Relaxed structures from a DFT study of the aqueous cleavage of the Ga-N bond of Ga(OH)2(H2O)-NH2 (a cluster model of GaN) by HBr; 3 further explicit waters, its parts already together

They can include metastable forms and fragments. Learned potentials proposed many of the starting structures.

The reactants' complex (1 Br, 1 Ga, 13 H, 1 N and 6 O atoms, singlet), relaxed in B3LYP-D4 in a continuum of water:
22
pbc="F F F"
O 1.121 -2.337 -2.008
Ga 0.902 -0.943 -0.848
O 1.882 0.6 -1.045
O -0.984 -0.567 -0.944
N 1.184 -1.456 1.048
Br -0.301 0.862 3.112
O 0.555 2.559 0.331
O -2.205 -1.122 1.29
O -1.547 1.943 -1.252
H 2.056 -2.563 -2.129
H 2.001 0.848 -1.974
H -1.503 -0.811 -0.108
H -1.211 0.408 -1.136
H 0.706 -2.335 1.279
H 0.829 -0.734 1.704
H 2.18 -1.592 1.249
H 0.317 2.119 1.176
H 1.117 1.894 -0.142
H -3.14 -0.865 1.301
H -1.76 -0.508 1.922
H -0.814 2.306 -0.683
H -1.384 2.293 -2.141

The products' complex (1 Br, 1 Ga, 13 H, 1 N and 6 O atoms, singlet), relaxed in B3LYP-D4 in a continuum of water:
22
pbc="F F F"
O 1.449 1.799 -0.917
Ga 0.002 1.19 -1.917
O 0.204 -0.645 -2.146
O -1.558 1.506 -0.957
N 0.685 -1.882 0.272
Br -0.078 2.301 -4.038
O -1.282 0.747 1.641
O -1.905 -1.894 1.504
O 1.519 0.577 1.453
H 2.284 1.739 -1.405
H -0.519 -1.035 -2.661
H 1.172 -1.145 0.819
H -1.836 2.433 -1.004
H -0.225 -2.083 0.736
H 1.257 -2.729 0.224
H 0.502 -1.497 -0.693
H -0.305 0.721 1.733
H -1.418 1.052 0.705
H -1.986 -2.249 2.402
H -1.754 -0.918 1.623
H 2.209 0.932 2.033
H 1.584 1.08 0.591

An intermediate (1 Br, 1 Ga, 13 H, 1 N and 6 O atoms, singlet), relaxed in B3LYP-D4 in a continuum of water:
22
pbc="F F F"
O -1.375 -0.683 0.964
Ga 0.361 -1.245 1.279
O 0.972 -2.124 -0.223
O 0.395 -0.465 -2.329
N 1.454 0.406 1.501
Br 0.562 -2.493 3.282
O -1.41 2.09 0.554
O -2.293 -0.651 -1.603
O 0.951 1.813 -0.979
H -2.016 -1.021 1.606
H 1.89 -2.423 -0.131
H -1.466 1.131 0.766
H 0.785 1.025 -1.565
H 1.132 0.977 2.289
H 1.395 0.99 0.643
H -0.584 -0.491 -2.226
H -0.618 2.142 -0.02
H 2.442 0.188 1.665
H -2.012 -0.678 -0.653
H -2.77 0.188 -1.696
H 0.702 -1.1 -1.635
H 1.503 2.423 -1.491
